Relaxed structures: P63mc GaN(10-10) on I4/mmm Ca4Sb2O(001)

4 cells of GaN(10-10) on 3 of Ca4Sb2O(001), with [1-210] along [1-10]; the film is strained by +4.0% and −4.2% in the plane and −0.2% along its normal. The learned potential PET-MAD placed the film on the substrate, for up to three pairs of terminations. DFT then relaxed up to 6 Å on each side of the interface, with the rest of the substrate held and the rest of the film rigid, and the same atoms of each slab alone.

The interface (36 Ca, 56 Ga, 56 N, 9 O and 18 Sb atoms), relaxed in r2SCAN+rVV10:
175
Lattice="4.679 4.679 0 -9.358 4.679 0 0 0 56" pbc="T T F"
Ca 0 0 7.403
Ca -4.679 4.679 7.403
Ca 0 4.679 7.403
Sb -2.343 2.341 7.639
Sb 2.336 2.341 7.639
Sb -2.343 7.02 7.639
Ca -4.678 2.338 9.929
Ca 0.001 2.338 9.929
Ca -7.02 4.676 9.928
O -4.679 4.677 9.872
Ca -2.341 4.676 9.928
O 0 4.677 9.872
Ca 2.338 4.676 9.928
Ca -4.678 7.017 9.929
O -4.679 9.356 9.872
Sb -2.34 2.34 12.196
Sb 2.34 2.339 12.196
Sb -2.34 7.018 12.196
Ca 0 0 12.618
Ca -4.679 4.679 12.618
Ca 0 4.679 12.618
Ca -2.34 2.34 15.372
Ca 2.34 2.339 15.372
Ca -2.34 7.018 15.372
Sb 0 0 15.794
Sb -4.679 4.679 15.794
Sb 0 4.679 15.794
Ca -4.679 2.34 18.058
O -2.34 2.34 18.058
Ca 0 2.339 18.058
O 2.34 2.339 18.058
Ca -7.019 4.679 18.058
Ca -2.34 4.679 18.058
Ca 2.339 4.679 18.058
Ca -4.679 7.018 18.058
O -2.34 7.018 18.058
Sb 0 0 20.323
Sb -4.679 4.679 20.323
Sb 0 4.679 20.323
Ca -2.34 2.34 20.745
Ca 2.34 2.339 20.745
Ca -2.34 7.018 20.745
Ca 0 0 23.499
Ca -4.679 4.679 23.499
Ca 0 4.679 23.499
Sb -2.34 2.34 23.921
Sb 2.34 2.339 23.921
Sb -2.34 7.018 23.921
O 0.008 4.672 26.007
O -4.658 9.339 26.003
Ca -4.638 2.323 26.134
Ca -2.321 4.639 26.135
Ca -7.048 4.693 26.117
Ca -4.691 7.05 26.116
Ca -0.032 2.335 26.202
O -4.727 4.729 26.234
Ca 2.345 4.712 26.202
Sb -2.381 2.382 28.374
Sb -2.215 6.897 28.374
Sb 2.271 2.41 28.524
Ca -4.813 4.817 28.724
Ca -0.013 4.695 28.906
Ca -4.328 9.008 29.211
Ga -2.057 6.759 31.138
Ga 1.578 3.125 31.153
N 0.23 4.472 31.205
N -5.515 5.539 31.246
N -3.401 8.104 31.246
N -2.137 2.163 31.595
Ga -0.874 0.9 31.717
Ga -4.242 4.268 31.67
N 0.863 1.579 32.132
N -5.111 2.656 32.134
Ga -1.284 3.753 32.147
N 3.125 3.841 32.129
Ga -7.149 4.869 32.101
N -2.632 5.136 32.136
Ga 0.951 5.988 32.144
Ga -4.845 7.173 32.102
Ga 0.43 1.991 34.032
Ga -5.473 3.105 34.031
Ga 2.713 4.274 34.031
N -6.802 4.489 34.009
Ga -3.08 5.498 34.032
N -4.463 6.828 34.01
N -0.929 3.344 34.052
N 1.36 5.634 34.05
N -0.375 0.4 34.864
Ga -2.503 2.529 34.88
N 1.991 2.713 34.904
N -3.876 3.9 34.858
Ga -0.174 4.879 34.929
Ga -6.005 6.031 34.898
N -1.537 6.241 34.91
Ga -3.689 8.394 34.89
Ga -0.76 0.784 36.751
N -2.123 2.15 36.765
Ga 1.579 3.123 36.751
Ga -4.27 4.293 36.751
N 0.217 4.489 36.765
N -5.632 5.659 36.765
Ga -1.93 6.633 36.751
N -3.292 7.998 36.765
N 0.801 1.564 37.639
N -5.048 2.733 37.639
N 3.14 3.903 37.639
N -2.709 5.073 37.639
Ga -1.344 3.709 37.653
Ga -7.193 4.879 37.653
Ga 0.995 6.049 37.653
Ga -4.854 7.219 37.653
Ga 0.409 1.954 39.502
Ga -5.439 3.123 39.502
N -0.953 3.319 39.516
Ga 2.749 4.293 39.502
N -6.802 4.489 39.516
Ga -3.1 5.463 39.502
N 1.387 5.659 39.516
N -4.462 6.829 39.516
N -0.369 0.394 40.39
Ga -2.514 2.54 40.404
N 1.97 2.733 40.39
N -3.878 3.903 40.39
Ga -0.175 4.879 40.404
Ga -6.023 6.049 40.404
N -1.539 6.242 40.39
Ga -3.684 8.388 40.404
Ga -0.76 0.784 42.253
N -2.123 2.15 42.266
Ga 1.579 3.123 42.253
Ga -4.27 4.293 42.253
N 0.217 4.489 42.266
N -5.632 5.659 42.266
Ga -1.93 6.633 42.253
N -3.292 7.998 42.266
N 0.801 1.564 43.141
N -5.048 2.733 43.141
N 3.14 3.903 43.141
N -2.709 5.073 43.141
Ga -1.344 3.709 43.155
Ga -7.193 4.879 43.155
Ga 0.995 6.049 43.155
Ga -4.854 7.219 43.155
Ga 0.42 1.945 45.014
Ga -5.428 3.115 45.014
N -0.946 3.312 45.015
Ga 2.76 4.284 45.014
N -6.794 4.482 45.015
Ga -3.089 5.454 45.014
N 1.394 5.651 45.015
N -4.455 6.821 45.015
N -0.371 0.395 45.89
Ga -2.523 2.548 45.853
N 1.969 2.735 45.89
N -3.88 3.905 45.89
Ga -0.183 4.888 45.853
Ga -6.032 6.057 45.853
N -1.54 6.244 45.89
Ga -3.692 8.397 45.853
Ga -0.746 0.772 47.826
N -2.105 2.128 47.761
Ga 1.594 3.112 47.826
Ga -4.255 4.281 47.826
N 0.235 4.468 47.761
N -5.614 5.638 47.761
Ga -1.915 6.621 47.826
N -3.274 7.977 47.761
Ga -1.443 3.808 48.373
Ga -7.292 4.978 48.373
Ga 0.897 6.147 48.373
Ga -4.952 7.317 48.373
N 0.796 1.568 48.619
N -5.052 2.738 48.619
N 3.136 3.908 48.619
N -2.713 5.078 48.619

The strained slab of P63mc GaN(10-10) alone (56 Ga and 56 N atoms), relaxed in r2SCAN+rVV10:
112
Lattice="4.679 4.679 0 -9.358 4.679 0 0 0 30.72" pbc="T T F"
N -2.128 2.156 6.708
N 0.212 4.496 6.709
N -5.637 5.665 6.709
N -3.297 8.005 6.708
Ga -0.856 0.884 6.925
Ga 1.484 3.224 6.925
Ga -4.365 4.393 6.925
Ga -2.026 6.733 6.925
Ga -1.331 3.699 7.484
Ga -7.18 4.869 7.484
Ga 1.008 6.039 7.484
Ga -4.841 7.209 7.484
N 0.819 1.549 7.551
N -5.03 2.719 7.551
N 3.158 3.888 7.551
N -2.69 5.058 7.551
N -0.956 3.325 9.429
N -6.805 4.494 9.429
N 1.383 5.664 9.429
N -4.466 6.834 9.429
Ga 0.399 1.969 9.455
Ga -5.45 3.139 9.455
Ga 2.738 4.308 9.455
Ga -3.111 5.478 9.455
N -0.364 0.392 10.296
Ga -2.507 2.535 10.298
N 1.976 2.731 10.296
N -3.873 3.901 10.296
Ga -0.167 4.875 10.298
Ga -6.016 6.045 10.298
N -1.534 6.241 10.296
Ga -3.676 8.384 10.298
Ga -0.761 0.787 12.158
N -2.123 2.153 12.171
Ga 1.579 3.127 12.158
Ga -4.27 4.297 12.158
N 0.216 4.492 12.171
N -5.633 5.662 12.171
Ga -1.931 6.636 12.158
N -3.293 8.002 12.171
N 0.8 1.567 13.046
N -5.049 2.737 13.046
N 3.14 3.906 13.046
N -2.709 5.076 13.046
Ga -1.345 3.713 13.06
Ga -7.194 4.883 13.06
Ga 0.995 6.052 13.06
Ga -4.854 7.222 13.06
Ga 0.409 1.957 14.909
Ga -5.44 3.127 14.909
N -0.954 3.323 14.922
Ga 2.748 4.297 14.909
N -6.802 4.492 14.922
Ga -3.1 5.466 14.909
N 1.386 5.662 14.922
N -4.463 6.832 14.922
N -0.369 0.397 15.797
Ga -2.514 2.543 15.81
N 1.97 2.737 15.797
N -3.879 3.906 15.797
Ga -0.175 4.882 15.81
Ga -6.024 6.052 15.81
N -1.539 6.246 15.797
Ga -3.684 8.392 15.81
Ga -0.761 0.787 17.659
N -2.123 2.153 17.673
Ga 1.579 3.127 17.659
Ga -4.27 4.297 17.659
N 0.216 4.492 17.673
N -5.633 5.662 17.673
Ga -1.931 6.636 17.659
N -3.293 8.002 17.673
N 0.8 1.567 18.547
N -5.049 2.737 18.547
N 3.14 3.906 18.547
N -2.709 5.076 18.547
Ga -1.345 3.713 18.561
Ga -7.194 4.883 18.561
Ga 0.995 6.052 18.561
Ga -4.854 7.222 18.561
Ga 0.42 1.948 20.421
Ga -5.429 3.118 20.421
N -0.946 3.315 20.422
Ga 2.759 4.288 20.421
N -6.795 4.485 20.422
Ga -3.089 5.457 20.421
N 1.393 5.655 20.422
N -4.455 6.824 20.422
N -0.371 0.399 21.297
Ga -2.523 2.551 21.259
N 1.968 2.738 21.297
N -3.88 3.908 21.297
Ga -0.184 4.891 21.259
Ga -6.032 6.061 21.259
N -1.541 6.247 21.297
Ga -3.693 8.4 21.259
Ga -0.746 0.776 23.233
N -2.105 2.132 23.168
Ga 1.593 3.115 23.233
Ga -4.255 4.285 23.233
N 0.234 4.471 23.168
N -5.614 5.641 23.168
Ga -1.916 6.624 23.233
N -3.275 7.981 23.168
Ga -1.443 3.811 23.779
Ga -7.292 4.981 23.779
Ga 0.896 6.151 23.779
Ga -4.953 7.321 23.779
N 0.796 1.572 24.025
N -5.053 2.742 24.025
N 3.135 3.911 24.025
N -2.713 5.081 24.025
